Relaxed structures from a DFT study of an O vacancy in a stack of amorphous HfO2 between TiN(001) electrodes with 5.2 more O per nm²

They can include metastable forms and reference structures, such as a clean host or a free molecule. Learned potentials proposed many of the starting structures, and made any amorphous part.

A periodic cell (Hf53N65O117Ti65), relaxed in r2SCAN:
300
Lattice="10.79 0 0 0 10.79 0 0.7237 -0.3621 28.615" pbc="T T T"
N 9.688 5.242 0.038
N 3.017 6.114 0.045
Ti 2.541 8.204 0.041
Ti 4.355 10.707 0.015
N 3.903 1.939 0.099
Ti 10.091 3.153 0.051
N 7.214 6.915 0.096
N 0.521 7.769 0.13
N 4.764 8.598 0.133
N 8.868 9.397 0.088
N 6.359 0.291 0.193
N 10.47 1.09 0.18
N 8.003 2.758 0.225
N 1.366 3.574 0.167
N 5.553 4.438 0.163
N 3.455 4.011 2.149
N 2.611 8.173 2.134
N 4.274 10.653 2.15
Ti 6.394 0.305 2.22
N 8.43 0.681 2.192
Ti 10.463 1.059 2.221
N 1.785 1.512 2.153
Ti 3.908 1.937 2.205
N 5.944 2.347 2.192
Ti 7.986 2.746 2.222
N 10.086 3.173 2.177
Ti 1.385 3.572 2.225
Ti 5.542 4.405 2.209
N 7.612 4.84 2.17
Ti 9.677 5.271 2.223
N 0.957 5.671 2.154
Ti 3.022 6.09 2.192
N 5.119 6.508 2.155
Ti 7.218 6.915 2.214
N 9.258 7.329 2.162
Ti 0.501 7.777 2.185
Ti 4.722 8.59 2.185
N 6.791 8.996 2.159
Ti 8.875 9.408 2.207
N 0.119 9.822 2.209
Ti 2.143 10.24 2.188
N 6.353 0.273 4.339
N 10.498 1.098 4.333
Ti 1.784 1.51 4.292
N 3.864 1.929 4.317
Ti 5.942 2.337 4.344
N 8.011 2.755 4.338
Ti 10.084 3.165 4.296
N 1.373 3.589 4.326
Ti 3.452 3.996 4.28
N 5.524 4.412 4.313
Ti 7.604 4.828 4.315
N 9.673 5.252 4.312
Ti 0.951 5.665 4.292
N 3.031 6.078 4.29
Ti 5.107 6.494 4.319
N 7.187 6.912 4.298
Ti 9.258 7.334 4.337
N 0.538 7.746 4.311
Ti 2.62 8.167 4.284
N 4.691 8.577 4.297
Ti 6.763 8.994 4.305
N 8.84 9.405 4.321
N 2.198 10.236 4.298
Ti 4.271 10.654 4.274
Ti 8.428 0.686 4.352
Ti 0.116 9.827 4.361
Ti 10.505 1.121 6.441
Ti 3.856 1.919 6.446
Ti 8.02 2.733 6.448
Ti 1.376 3.578 6.419
N 3.447 3.99 6.446
Ti 5.524 4.365 6.41
Ti 9.685 5.22 6.418
N 0.949 5.661 6.45
Ti 3.003 6.043 6.39
N 5.103 6.484 6.421
Ti 7.198 6.917 6.392
Ti 0.532 7.748 6.427
N 2.611 8.157 6.445
Ti 4.689 8.607 6.397
Ti 8.803 9.429 6.44
Ti 2.223 10.259 6.421
N 4.273 10.648 6.426
Ti 6.324 0.272 6.46
N 8.42 0.683 6.49
N 1.785 1.52 6.466
N 5.935 2.327 6.485
N 10.09 3.172 6.45
N 7.599 4.826 6.461
N 9.256 7.335 6.476
N 6.749 8.986 6.476
N 10.915 9.824 6.49
N 3.002 6.038 8.428
N 7.179 6.901 8.448
N 10.532 1.115 8.518
N 3.838 1.929 8.49
N 7.999 2.755 8.508
N 1.389 3.588 8.536
N 5.558 4.373 8.518
N 9.648 5.257 8.466
Ti 5.117 6.44 8.487
N 0.549 7.767 8.54
N 4.654 8.566 8.5
N 8.798 9.399 8.539
N 2.217 10.244 8.486
N 6.331 0.25 8.569
Ti 9.201 7.373 8.634
Ti 2.654 8.151 8.594
Ti 10.944 9.855 8.646
Ti 7.64 4.836 8.667
Ti 0.96 5.645 8.713
Ti 8.428 0.667 8.82
Ti 1.777 1.537 8.808
Ti 5.951 2.322 8.798
Ti 3.42 3.989 8.832
Ti 6.663 8.935 8.787
Ti 10.079 3.169 8.876
Ti 4.243 -0.085 8.98
O 5.021 6.17 10.343
O 0.68 5.806 10.497
O 2.662 7.98 10.495
O 11.046 9.796 10.533
O 8.637 0.796 10.563
O 5.714 2.442 10.604
O 9.993 3.44 10.583
O 3.687 3.855 10.631
O 7.632 4.914 10.581
O 9.321 7.391 10.58
O 6.367 8.522 10.611
O 4.177 0.202 10.697
O 1.889 1.488 10.695
Hf 5.747 4.459 11.254
Hf 0.656 7.845 11.266
Hf 9.631 5.243 11.597
Hf 4.377 7.625 11.583
Hf 3.791 1.987 11.88
Hf 7.922 8.385 11.945
Hf 1.014 0.208 12.061
O 7.295 10.327 12.402
Hf 8.464 1.207 12.504
O 7.375 2.796 12.606
O 5.462 6.08 12.724
O 10.86 6.601 12.712
O 1.571 9.117 12.651
O 8.281 6.46 12.85
O 9.646 8.945 12.809
O 2.988 6.816 12.892
O 10.469 1.355 12.986
O 2.414 3.425 13.008
O 4.891 3.615 12.986
O 4.524 8.992 13.024
O 2.588 0.823 13.138
O 10.027 4.192 13.2
O 4.995 1.105 13.569
Hf 3.427 5.087 13.822
O 6.99 8.256 13.805
Hf 0.722 3.326 14.122
Hf 6.089 10.083 14.062
Hf 9.704 7.45 14.183
Hf 2.805 8.588 14.251
Hf 6.312 2.704 14.365
O 7.513 0.972 14.51
Hf 6.604 6.298 14.462
O 7.326 4.439 14.713
O 1.703 4.952 14.963
O 0.774 7.769 14.976
Hf 3.297 0.931 15.141
O 4.851 5.317 15.237
O 1.856 10.13 15.222
O 4.366 9.861 15.304
O 1.677 2.075 15.563
O 8.474 6.416 15.604
O 3.203 7.17 15.65
O 9.277 8.758 15.729
O 4.703 2.395 15.8
O 10.055 0.611 15.887
O 10.223 3.385 15.859
O 6.806 9.882 16.095
Hf 8.675 4.487 16.338
O 6.175 7.332 16.285
Hf 11.057 9.536 16.308
O 7.311 2.671 16.43
Hf 8.162 0.7 16.572
Hf 1.381 6.488 16.571
Hf 11.112 1.955 17.12
Hf 4.545 6.405 17.107
O 3.5 0.466 17.23
Hf 7.828 8.211 17.214
O 10.379 5.741 17.266
Hf 5.028 9.858 17.34
O 1.021 8.155 17.512
Hf 5.532 2.644 17.625
O 5.637 4.651 17.792
O 0.695 0.031 17.925
O 2.752 5.757 17.915
O 8.841 9.939 17.867
O 6.378 0.773 17.951
O 4.091 8.241 17.96
O 9.291 1.763 18.083
O 8.378 4.372 18.305
O 1.66 2.242 18.621
O 7.871 6.733 18.626
O 6.463 8.983 18.667
Hf 2.521 0.412 19.067
Hf 9.822 6.026 19.196
O 4.505 2.051 19.28
O 5.024 6.437 19.438
O 10.584 3.974 19.525
Hf 6.728 5.137 19.505
O 4.421 10.303 19.485
Hf 9.98 10.326 19.502
O 6.786 2.954 19.622
O 9.951 8.186 19.554
Hf 8.863 2.839 19.817
Hf 6.25 0.574 20.049
Hf 2.909 6.044 20.007
O 0.943 6.41 20.051
O 1.245 9.928 20.135
O 2.905 4.07 20.189
Hf 5.028 8.435 20.164
O 8.264 0.709 20.344
O 10.556 1.456 20.473
Hf 1.197 2.969 20.603
O 8.51 5.116 20.681
O 3.024 7.984 20.76
O 2.62 1.373 20.866
Hf 0.703 8.221 21.05
Hf 4.399 2.97 21.08
O 6.323 9.686 21.316
O 5.612 4.598 21.364
O 9.896 9.696 21.593
O 5.516 1.382 21.801
O 8.918 2.902 21.957
O 5.29 7.38 22.019
O 0.561 4.31 22.077
O 9.902 7.089 22.084
O 3.015 5.91 22.167
Hf 9.546 0.999 22.331
O 3.794 9.964 22.355
O 2.983 2.973 22.611
Hf 9.461 5.006 22.613
Hf 8.494 8.442 22.733
Hf 2.667 0.789 22.861
O 0.655 1.338 22.997
Hf 3.484 7.859 23.015
O 1.402 8.339 23.018
O 8.094 -0.283 23.058
Hf 5.862 5.654 23.133
O 7.711 6.333 23.13
Hf 5.713 -0.232 23.252
Hf 2.01 4.728 23.495
O 4.177 1.157 24.215
O 6.41 3.771 24.19
O 10.943 5.76 24.191
O 6.803 8.973 24.27
O 9.214 4.036 24.391
O 3.935 4.54 24.411
O 9.558 8.756 24.397
O 9.404 1.315 24.532
O 4.945 6.832 24.495
O 1.85 -0.088 24.556
O 6.73 0.998 24.611
O 2.432 6.7 24.62
O 4.261 9.212 24.58
O 1.171 3.339 24.819
Hf 11.315 7.7 24.807
Hf 4.849 2.838 25.119
Hf 11.386 1.438 25.251
Hf 7.904 2.724 25.269
Hf 8.277 10.358 25.251
Hf 5.662 8.279 25.916
Hf 10.501 4.638 25.968
Hf 3.691 5.817 26.088
Hf 3.029 9.967 26.073
O 1.259 8.871 26.343
O 10.184 6.72 26.523
O 10.162 -0.189 26.62
O 6.234 2.62 26.56
O 2.285 1.044 26.703
O 4.019 3.805 26.743
O 8.492 4.213 26.72
O 1.701 5.287 26.712
O 5.717 6.298 26.737
O 3.638 7.879 26.734
O 7.514 8.927 26.691
O 8.072 1.083 26.774
O 10.646 2.694 26.787
O 5.009 10.165 26.754
Ti 11.407 9.535 28.073
Ti 9.168 0.409 28.236
Ti 6.748 1.946 28.241
Ti 10.008 6.926 28.363
Ti 8.302 4.462 28.545
Ti 2.465 1.17 28.577
Ti 4.192 3.604 28.607
Ti 1.687 5.272 28.582
Ti 5.9 6.154 28.576
Ti 7.547 8.66 28.582
N 2.852 9.879 28.596

A periodic cell (Hf53N65O117Ti65), relaxed in r2SCAN:
300
Lattice="10.79 0 0 0 10.79 0 0.7237 -0.3621 28.615" pbc="T T T"
Ti 0.985 5.609 -0.002
Ti 5.195 6.495 0
N 2.138 10.229 0.019
Ti 4.372 10.683 0.041
N 3.917 1.92 0.119
Ti 10.108 3.126 0.083
N 9.701 5.213 0.051
N 3.03 6.09 0.074
N 7.231 6.888 0.127
Ti 2.525 8.188 0.068
N 8.887 9.387 0.114
N 6.374 0.273 0.2
N 10.486 1.087 0.221
N 8.003 2.725 0.221
N 1.382 3.552 0.193
N 5.564 4.395 0.164
N 0.541 7.736 0.16
N 4.791 8.582 0.157
Ti 6.407 0.286 2.238
N 8.439 0.662 2.222
Ti 10.469 1.041 2.246
N 1.797 1.494 2.181
Ti 3.922 1.919 2.227
N 5.954 2.324 2.221
Ti 7.987 2.723 2.232
N 10.093 3.153 2.197
Ti 1.4 3.551 2.249
N 3.468 3.99 2.168
Ti 5.554 4.376 2.224
N 7.621 4.814 2.188
Ti 9.682 5.244 2.242
N 0.967 5.648 2.178
Ti 3.035 6.066 2.213
N 5.13 6.484 2.178
Ti 7.229 6.89 2.232
N 9.268 7.308 2.177
Ti 0.511 7.757 2.212
N 2.621 8.155 2.156
Ti 4.737 8.574 2.204
N 6.803 8.976 2.188
Ti 8.885 9.393 2.223
N 0.128 9.804 2.238
Ti 2.15 10.225 2.208
N 4.286 10.634 2.171
Ti 1.791 1.493 4.317
N 3.87 1.91 4.335
Ti 10.088 3.148 4.313
N 1.379 3.571 4.343
Ti 3.459 3.978 4.301
N 5.53 4.393 4.327
Ti 7.608 4.808 4.335
N 9.678 5.233 4.328
Ti 0.957 5.646 4.311
N 3.037 6.06 4.306
Ti 5.114 6.475 4.332
N 7.193 6.893 4.314
N 0.544 7.727 4.328
Ti 2.627 8.149 4.306
N 4.699 8.559 4.312
Ti 6.77 8.976 4.335
N 8.846 9.387 4.337
N 2.205 10.218 4.315
Ti 4.279 10.635 4.291
N 6.359 0.253 4.354
Ti 8.431 0.667 4.373
N 10.503 1.082 4.353
Ti 5.947 2.317 4.363
N 8.015 2.736 4.351
Ti 9.264 7.314 4.353
Ti 0.121 9.81 4.383
Ti 1.378 3.563 6.431
Ti 5.526 4.347 6.423
Ti 9.684 5.204 6.431
Ti 3.01 6.027 6.401
N 5.106 6.466 6.436
Ti 7.196 6.898 6.405
Ti 0.537 7.731 6.439
Ti 4.689 8.591 6.411
Ti 2.229 10.243 6.433
N 4.276 10.63 6.442
Ti 6.325 0.256 6.473
N 8.421 0.667 6.511
Ti 10.505 1.106 6.453
N 1.787 1.504 6.49
Ti 3.858 1.9 6.459
N 5.936 2.31 6.503
Ti 8.021 2.717 6.461
N 10.091 3.156 6.469
N 3.449 3.973 6.465
N 7.6 4.809 6.475
N 0.952 5.645 6.466
N 9.257 7.319 6.49
N 2.614 8.141 6.458
N 6.751 8.97 6.499
Ti 8.805 9.414 6.454
N 10.917 9.809 6.504
N 3.004 6.024 8.441
N 10.526 1.102 8.531
N 3.835 1.907 8.502
N 7.996 2.741 8.516
N 1.386 3.573 8.547
N 5.555 4.356 8.528
N 9.645 5.243 8.485
Ti 5.117 6.424 8.502
N 7.178 6.886 8.461
N 4.653 8.549 8.517
N 2.22 10.23 8.496
N 6.329 0.235 8.584
Ti 9.197 7.358 8.628
N 0.55 7.755 8.552
Ti 2.656 8.141 8.59
N 8.799 9.389 8.56
Ti 10.94 9.84 8.634
Ti 7.631 4.82 8.662
Ti 0.967 5.631 8.704
Ti 8.429 0.659 8.823
Ti 1.771 1.519 8.791
Ti 5.943 2.301 8.795
Ti 3.416 3.974 8.827
Ti 6.664 8.93 8.766
Ti 10.078 3.153 8.87
Ti 4.236 -0.099 8.998
O 5.028 6.146 10.356
O 0.681 5.8 10.493
O 2.661 7.992 10.499
O 0.268 9.789 10.529
O 8.63 0.828 10.58
O 5.685 2.41 10.606
O 9.975 3.419 10.586
O 3.672 3.833 10.627
O 7.623 4.905 10.58
O 9.321 7.371 10.576
O 6.361 8.537 10.622
O 4.153 0.193 10.718
O 1.857 1.467 10.714
Hf 0.659 7.84 11.249
Hf 5.744 4.409 11.268
Hf 9.613 5.258 11.512
Hf 4.383 7.624 11.557
Hf 3.723 1.984 11.857
Hf 7.925 8.432 11.924
Hf 0.958 0.198 12.059
O 7.33 10.398 12.434
Hf 8.404 1.341 12.477
O 7.251 2.913 12.583
O 5.455 6.068 12.73
O 10.89 6.584 12.707
O 9.695 8.935 12.725
O 1.567 9.122 12.671
O 8.275 6.488 12.82
O 2.972 6.812 12.843
O 10.427 1.412 12.985
O 2.318 3.472 12.966
O 4.794 3.617 12.993
O 4.501 8.997 13.012
O 9.951 4.208 13.134
O 2.521 0.832 13.161
O 4.944 1.124 13.581
Hf 3.351 5.11 13.833
O 6.965 8.279 13.759
Hf 0.597 3.249 13.999
Hf 6.048 10.117 14.015
Hf 9.725 7.436 14.112
Hf 2.782 8.598 14.238
Hf 6.216 2.804 14.385
Hf 6.634 6.279 14.391
O 7.474 1.113 14.516
O 7.374 4.445 14.773
O 1.566 4.891 14.954
Hf 3.282 0.922 15.144
O 0.76 7.776 15.055
O 4.87 5.186 15.205
O 4.325 9.864 15.27
O 1.815 10.08 15.311
O 1.669 2.104 15.5
O 3.144 6.962 15.468
O 9.209 8.874 15.511
O 8.573 6.426 15.565
O 10.037 3.257 15.746
O 10.043 0.565 15.854
O 4.708 2.372 15.853
O 6.768 9.945 16.026
O 6.156 7.274 16.174
Hf 10.933 9.494 16.342
Hf 1.335 6.31 16.441
Hf 8.127 0.746 16.53
O 7.32 2.734 16.547
Hf 8.644 4.494 16.453
Hf 11.117 1.947 16.99
Hf 4.489 6.386 17.008
Hf 7.823 8.247 16.984
O 3.484 0.48 17.229
O 10.507 5.292 17.224
Hf 4.994 9.828 17.323
O 11.063 7.75 17.593
O 3.933 8.241 17.624
Hf 5.551 2.694 17.675
O 8.949 9.911 17.781
O 0.754 0.045 17.865
O 6.392 0.776 17.931
O 5.616 4.715 17.862
O 2.67 5.801 17.884
O 9.337 1.76 18.092
O 8.193 6.754 18.233
O 6.43 8.855 18.508
O 1.556 2.358 18.566
O 8.234 4.416 18.569
Hf 10.071 6.335 18.905
Hf 2.621 0.557 19.076
O 4.405 2.023 19.24
O 4.899 6.538 19.327
Hf 10.084 10.506 19.426
Hf 6.674 5.485 19.548
O 4.481 10.241 19.474
O 6.718 2.765 19.708
Hf 8.791 2.802 19.804
O 10.354 4.297 19.821
O 9.726 8.392 19.861
Hf 6.254 0.624 20.022
Hf 2.936 6.122 20.046
O 1 6.64 20.041
O 1.368 9.97 20.006
O 2.903 4.123 20.229
O 8.303 0.666 20.32
Hf 5.223 8.399 20.282
O 10.551 1.568 20.451
Hf 1.125 3.115 20.506
O 7.258 7.133 20.589
O 3.101 8.033 20.81
O 2.572 1.537 20.91
Hf 4.438 2.997 21.068
Hf 0.866 8.387 21.133
O 5.652 4.675 21.258
O 6.458 9.706 21.276
Hf 8.529 8.444 21.631
O 10.184 9.917 21.552
O 5.471 1.359 21.763
O 8.909 3.041 21.892
O 9.88 7.027 22.028
O 5.259 7.419 22.134
O 0.731 4.231 22.168
O 3.046 5.901 22.169
Hf 9.585 0.985 22.368
O 3.819 10.011 22.381
O 3.366 2.936 22.82
Hf 9.599 4.938 22.784
Hf 2.74 0.849 22.897
O 8.247 10.265 22.936
O 0.691 1.366 23.004
O 7.783 5.829 23.054
Hf 3.517 7.857 23.104
O 1.431 8.328 23.055
Hf 5.888 5.581 23.166
Hf 5.742 -0.233 23.277
Hf 2.103 4.756 23.581
O 6.403 3.73 24.192
O 10.969 5.723 24.233
O 4.26 1.018 24.337
O 6.878 1.068 24.354
O 6.683 9.142 24.432
O 9.448 1.204 24.508
O 9.358 3.867 24.456
O 4.012 4.624 24.458
O 1.886 -0.05 24.564
O 2.481 6.661 24.648
O 5.059 6.832 24.556
O 9.715 8.791 24.567
O 4.178 9.142 24.629
O 1.302 3.31 24.863
Hf 11.281 7.711 24.897
Hf 4.809 2.836 25.055
Hf 8.38 10.156 25.114
Hf 7.904 2.607 25.249
Hf 11.415 1.43 25.256
Hf 10.546 4.6 26.044
Hf 5.666 8.277 25.981
Hf 3.738 5.817 26.148
Hf 3.047 9.983 26.09
O 1.306 8.879 26.38
O 6.205 2.503 26.499
O 10.217 6.686 26.568
O 10.258 -0.178 26.695
O 2.295 1.047 26.739
O 8.092 1.01 26.722
O 8.496 4.199 26.726
O 1.728 5.263 26.747
O 7.571 8.832 26.727
O 10.677 2.666 26.812
O 4.044 3.778 26.75
O 5.744 6.265 26.796
O 3.654 7.857 26.79
O 5.019 10.159 26.786
Ti 11.403 9.575 28.077
Ti 9.156 0.402 28.213
Ti 6.738 1.909 28.2
Ti 10.032 6.9 28.411
Ti 8.307 4.427 28.527
Ti 2.487 1.159 28.6
Ti 4.211 3.579 28.605
Ti 7.571 8.632 28.575

A periodic cell (Hf53N65O117Ti65), relaxed in HSE06:
300
Lattice="10.79 0 0 0 10.79 0 0.7237 -0.3621 28.615" pbc="T T T"
Ti 1.753 1.541 0.034
Ti 3.458 3.947 0.035
Ti 0.968 5.571 0.048
Ti 5.202 6.518 0.035
Ti 10.113 3.118 0.114
N 9.693 5.215 0.099
N 3.013 6.082 0.131
Ti 2.482 8.158 0.1
N 2.123 10.208 0.066
Ti 4.368 10.654 0.073
N 6.355 0.275 0.229
N 3.903 1.915 0.167
N 7.985 2.733 0.249
N 1.379 3.545 0.223
N 5.559 4.408 0.213
N 7.223 6.883 0.152
N 0.545 7.711 0.21
N 4.774 8.586 0.197
N 8.874 9.374 0.151
N 10.465 1.086 0.259
N 8.426 0.662 2.221
N 1.785 1.486 2.201
N 5.947 2.321 2.199
N 10.087 3.156 2.215
N 3.455 3.987 2.185
Ti 5.53 4.345 2.243
N 7.616 4.819 2.203
N 0.963 5.638 2.198
N 5.119 6.493 2.201
N 9.254 7.299 2.188
Ti 0.491 7.761 2.243
N 2.607 8.158 2.172
Ti 4.721 8.601 2.24
N 6.79 8.974 2.208
N 0.108 9.805 2.242
Ti 2.104 10.204 2.235
N 4.277 10.632 2.186
Ti 6.418 0.319 2.267
Ti 10.425 1.024 2.272
Ti 3.955 1.901 2.251
Ti 7.941 2.745 2.257
Ti 1.422 3.545 2.292
Ti 9.695 5.264 2.274
Ti 3.003 6.085 2.25
Ti 7.232 6.866 2.269
Ti 8.895 9.367 2.252
Ti 1.756 1.527 4.324
N 3.857 1.914 4.335
Ti 10.099 3.115 4.328
Ti 3.432 3.993 4.31
N 5.529 4.401 4.334
Ti 7.615 4.831 4.338
N 9.661 5.231 4.336
Ti 0.929 5.602 4.311
N 3.032 6.054 4.316
Ti 5.139 6.506 4.336
N 7.186 6.897 4.314
N 0.532 7.726 4.341
Ti 2.66 8.131 4.318
N 4.685 8.559 4.317
Ti 6.723 8.956 4.344
N 8.832 9.395 4.341
N 2.199 10.219 4.314
Ti 4.258 10.612 4.3
N 6.346 0.25 4.352
Ti 8.441 0.659 4.372
N 10.493 1.079 4.352
Ti 5.942 2.317 4.364
N 8.012 2.733 4.35
N 1.368 3.577 4.353
Ti 9.213 7.332 4.364
Ti 0.125 9.853 4.387
Ti 10.464 1.094 6.429
Ti 3.889 1.884 6.437
Ti 7.973 2.733 6.444
Ti 1.401 3.566 6.406
Ti 5.497 4.305 6.405
Ti 9.704 5.231 6.417
Ti 2.971 6.054 6.384
N 5.099 6.469 6.428
Ti 7.204 6.874 6.372
Ti 0.531 7.739 6.434
Ti 4.661 8.63 6.382
Ti 8.826 9.4 6.434
Ti 2.191 10.233 6.41
N 4.268 10.631 6.44
Ti 6.338 0.298 6.455
N 8.414 0.67 6.501
N 1.778 1.507 6.481
N 5.929 2.311 6.507
N 10.086 3.16 6.454
N 3.44 3.974 6.467
N 7.593 4.811 6.468
N 0.946 5.643 6.463
N 9.245 7.323 6.49
N 2.61 8.149 6.458
N 6.745 8.971 6.484
N 10.906 9.818 6.504
N 9.639 5.252 8.449
N 2.986 6.036 8.411
N 7.177 6.885 8.441
N 6.324 0.254 8.548
N 10.511 1.098 8.509
N 3.84 1.915 8.471
N 7.98 2.743 8.483
N 1.38 3.587 8.523
N 5.556 4.357 8.502
Ti 5.14 6.447 8.469
N 0.545 7.764 8.519
N 4.639 8.556 8.491
N 8.795 9.392 8.526
N 2.207 10.23 8.47
Ti 7.63 4.837 8.631
Ti 9.157 7.378 8.604
Ti 2.677 8.12 8.573
Ti 10.97 9.877 8.616
Ti 0.952 5.61 8.683
Ti 6.645 8.916 8.73
Ti 8.428 0.647 8.795
Ti 1.763 1.544 8.759
Ti 5.941 2.304 8.774
Ti 10.08 3.143 8.82
Ti 3.405 3.975 8.783
Ti 4.217 -0.089 8.947
O 5.009 6.161 10.312
O 8.606 0.816 10.539
O 9.976 3.429 10.521
O 7.615 4.904 10.537
O 0.671 5.807 10.453
O 9.309 7.368 10.538
O 2.655 7.989 10.467
O 0.268 9.796 10.5
O 5.688 2.424 10.567
O 3.667 3.836 10.579
O 6.364 8.536 10.58
O 4.152 0.201 10.654
O 1.869 1.477 10.677
Hf 5.724 4.431 11.207
Hf 0.642 7.844 11.209
Hf 9.616 5.246 11.483
Hf 4.376 7.623 11.54
Hf 3.728 1.993 11.815
Hf 7.913 8.408 11.898
Hf 0.987 0.201 12.025
Hf 8.418 1.3 12.449
O 7.335 10.371 12.417
O 7.281 2.868 12.565
O 1.562 9.118 12.639
O 5.461 6.063 12.687
O 10.884 6.581 12.666
O 9.68 8.909 12.693
O 8.278 6.472 12.796
O 2.982 6.813 12.828
O 10.441 1.388 12.945
O 4.814 3.613 12.946
O 2.34 3.466 12.951
O 4.496 8.994 12.991
O 2.539 0.836 13.13
O 9.985 4.19 13.093
O 4.955 1.116 13.56
O 6.957 8.259 13.734
Hf 3.363 5.104 13.805
Hf 0.617 3.244 13.988
Hf 6.053 10.102 13.999
Hf 9.728 7.425 14.084
Hf 2.777 8.595 14.212
Hf 6.23 2.774 14.333
Hf 6.639 6.262 14.371
O 7.482 1.087 14.502
O 7.364 4.423 14.766
O 1.587 4.886 14.93
O 0.761 7.769 15.033
Hf 3.298 0.918 15.128
O 4.867 5.207 15.177
O 4.335 9.865 15.249
O 1.822 10.073 15.288
O 1.686 2.1 15.489
O 8.578 6.4 15.532
O 3.142 6.971 15.456
O 9.218 8.853 15.5
O 10.066 3.246 15.734
O 10.06 0.555 15.847
O 4.742 2.362 15.833
O 6.778 9.933 16.01
O 6.175 7.258 16.158
Hf 10.94 9.482 16.326
Hf 8.661 4.478 16.428
Hf 1.349 6.31 16.419
Hf 8.143 0.733 16.517
O 7.362 2.725 16.548
Hf 11.14 1.927 16.987
Hf 4.493 6.399 16.992
Hf 7.826 8.245 16.975
O 3.487 0.469 17.212
O 10.517 5.288 17.194
Hf 5.005 9.828 17.307
O 11.076 7.735 17.573
O 3.945 8.242 17.599
Hf 5.589 2.71 17.655
O 8.962 9.907 17.766
O 0.764 0.02 17.856
O 6.396 0.772 17.892
O 5.642 4.735 17.851
O 2.677 5.818 17.873
O 9.367 1.75 18.086
O 8.219 6.773 18.234
O 6.432 8.853 18.489
O 1.562 2.316 18.586
O 8.284 4.455 18.585
Hf 10.09 6.309 18.877
Hf 2.626 0.535 19.063
O 4.434 2.032 19.213
O 4.898 6.546 19.336
Hf 10.09 10.505 19.427
Hf 6.684 5.501 19.536
O 4.498 10.24 19.46
O 6.764 2.761 19.633
Hf 8.83 2.802 19.795
O 10.417 4.258 19.786
O 9.733 8.403 19.873
Hf 6.271 0.643 19.97
Hf 2.934 6.135 20.049
O 0.996 6.656 20.046
O 1.35 9.966 20.017
O 2.894 4.131 20.196
O 8.316 0.677 20.302
Hf 5.234 8.401 20.3
O 10.562 1.556 20.468
Hf 1.149 3.09 20.546
O 7.25 7.152 20.578
O 3.106 8.042 20.825
O 2.615 1.492 20.898
Hf 4.418 3.007 21.037
O 5.67 4.659 21.247
Hf 0.856 8.387 21.153
O 6.492 9.728 21.24
Hf 8.525 8.452 21.611
O 10.162 9.924 21.578
O 5.525 1.41 21.715
O 8.941 3.042 21.89
O 9.874 7.054 22.051
O 0.717 4.263 22.17
O 3.07 5.901 22.173
O 5.276 7.417 22.152
Hf 9.609 0.997 22.391
O 3.923 10.011 22.437
O 3.278 2.97 22.733
Hf 9.601 4.94 22.824
Hf 2.788 0.845 22.913
O 0.718 1.373 23.01
O 7.779 5.81 23.032
O 8.194 10.304 22.96
Hf 3.538 7.86 23.139
O 1.445 8.338 23.08
Hf 5.871 -0.129 23.206
Hf 5.888 5.566 23.175
Hf 2.127 4.739 23.57
O 4.342 1.098 24.263
O 6.448 3.769 24.284
O 10.948 5.737 24.266
O 6.924 1.146 24.39
O 9.488 1.183 24.546
O 9.378 3.857 24.491
O 4.027 4.573 24.482
O 6.603 9.239 24.491
O 1.942 0.015 24.607
O 5.066 6.819 24.573
O 9.693 8.801 24.604
O 2.477 6.61 24.661
O 4.038 9.066 24.735
O 1.305 3.336 24.887
Hf 11.268 7.721 24.906
Hf 4.896 2.834 25.138
Hf 8.361 10.166 25.167
Hf 0.654 1.468 25.279
Hf 7.962 2.616 25.336
Hf 5.614 8.283 26.002
Hf 10.563 4.618 26.079
Hf 3.723 5.79 26.173
Hf 2.994 9.952 26.177
O 1.26 8.873 26.416
O 6.253 2.508 26.594
O 10.22 6.69 26.619
O 10.238 -0.207 26.777
O 2.269 1.044 26.804
O 8.109 0.983 26.762
O 10.677 2.675 26.844
O 4.062 3.776 26.802
O 8.521 4.23 26.775
O 1.727 5.247 26.805
O 5.71 6.274 26.845
O 7.532 8.82 26.759
O 4.97 10.148 26.834
O 3.617 7.813 26.861
Ti 11.34 9.607 28.112
Ti 9.129 0.399 28.279
Ti 6.734 1.905 28.294
Ti 10.003 6.892 28.442
Ti 8.309 4.438 28.566
Ti 7.55 8.626 28.597
